Relaxed structures from a DFT study of these cases:
- HfCl4 adsorbed on a full inhibitor layer of benzenethiol (bound by PhSH → C6H5* + S* + ½ H2; 2.0 per nm²) on bare W(110)
- the reaction HfCl4 → HfCl3* + Cl* at a full inhibitor layer of benzenethiol (bound by PhSH → C6H5* + S* + ½ H2; 2.0 per nm²) on bare W(110)
- the reaction [S]* + HfCl4 → Cl* + [S]HfCl3* at a full inhibitor layer of benzenethiol (bound by PhSH → C6H5* + S* + ½ H2; 2.0 per nm²) on bare W(110)
- HfCl4 adsorbed on a full inhibitor layer of benzenethiol (bound by PhSH → C6H5* + S* + ½ H2; 2.0 per nm²), less one molecule per cell, on bare W(110)
- the reaction HfCl4 → HfCl3* + Cl* at a full inhibitor layer of benzenethiol (bound by PhSH → C6H5* + S* + ½ H2; 2.0 per nm²), less one molecule per cell, on bare W(110)

They can include metastable forms and reference structures, such as a clean host or a free molecule. Learned potentials proposed many of the starting structures, and made any amorphous part.

A slab (C12Cl4H10HfS2W84), relaxed in r2SCAN+rVV10 with the first 42 atoms held:
113
Lattice="12.9382 0 0 -5.9863 11.47 0 0 0 25" pbc="T T F"
W 3.862 0.273 6
W 11.586 0.819 6
W 6.373 1.365 6
W 1.159 1.912 6
W 8.883 2.458 6
W 3.669 3.004 6
W -1.545 3.55 6
W 6.179 4.096 6
W 0.965 4.643 6
W 8.69 5.189 6
W 3.476 5.735 6
W -1.738 6.281 6
W 5.986 6.827 6
W 0.772 7.374 6
W 8.497 7.92 6
W 3.283 8.466 6
W -1.931 9.012 6
W 5.793 9.558 6
W 0.579 10.104 6
W -4.635 10.651 6
W 3.09 11.197 6
W 0 0 8.235
W 7.724 0.546 8.235
W 2.51 1.092 8.235
W 10.235 1.639 8.235
W 5.021 2.185 8.235
W -0.193 2.731 8.235
W 7.531 3.277 8.235
W 2.317 3.823 8.235
W 10.042 4.37 8.235
W 4.828 4.916 8.235
W -0.386 5.462 8.235
W 7.338 6.008 8.235
W 2.124 6.554 8.235
W -3.09 7.101 8.235
W 4.635 7.647 8.235
W -0.579 8.193 8.235
W 7.145 8.739 8.235
W 1.931 9.285 8.235
W -3.283 9.832 8.235
W 4.441 10.378 8.235
W -0.772 10.924 8.235
W 8.699 5.17 10.438
W -1.758 6.295 10.435
W 5.955 6.83 10.449
W -4.639 10.648 10.435
W 3.859 0.264 10.468
W 11.59 0.834 10.477
W 6.389 1.348 10.487
W 1.161 1.914 10.502
W 8.887 2.481 10.475
W 3.696 2.996 10.457
W -1.538 3.54 10.508
W 6.182 4.1 10.485
W 0.962 4.641 10.471
W 3.47 5.722 10.503
W 0.779 7.362 10.457
W 8.479 7.937 10.473
W 3.261 8.486 10.466
W -1.934 9.008 10.458
W 5.795 9.562 10.486
W 0.573 10.089 10.472
W 3.089 11.216 10.471
W 7.738 0.531 12.602
W 2.522 1.054 12.599
W 5.021 2.177 12.624
W -0.414 5.503 12.599
W 7.343 6.022 12.596
W 7.112 8.76 12.637
W 1.906 9.269 12.605
W 10.265 1.614 12.704
W 7.577 3.284 12.717
W 2.408 3.752 12.695
W 10.078 4.385 12.717
W 4.861 4.935 12.705
W 2.105 6.55 12.659
W -3.153 7.065 12.676
W 4.588 7.626 12.656
W -0.616 8.2 12.678
W -3.299 9.829 12.654
W 6.951 11.463 12.672
W -0.112 2.783 12.794
W 4.392 10.334 12.767
W -0.759 10.954 12.79
C -2.47 8.217 14.348
C 12.072 1.522 14.36
S 1.019 4.824 14.364
S 5.83 6.581 14.446
Cl 4.125 3.489 14.63
C -0.113 0.336 14.829
C 10.664 1.565 14.824
C -1.072 8.121 14.822
C -3.186 9.438 14.79
C 9.962 0.327 14.932
C -2.422 10.646 14.892
C 6.129 10.575 14.932
C -0.326 9.324 14.965
C 4.68 10.538 14.961
C -0.971 10.621 14.972
Hf 8.334 5.536 15.087
H 3.085 0.076 15.277
H 8.944 0.337 15.319
H 0.852 0.447 15.308
Cl -2.344 4.725 15.284
H -0.712 7.204 15.273
H -4.123 9.347 15.326
H 6.639 9.693 15.322
H 10.283 2.42 15.361
Cl 7.457 3.267 15.352
H 0.689 9.275 15.354
H 4.203 9.687 15.434
H -0.476 11.439 15.484
Cl 8.252 7.024 16.933
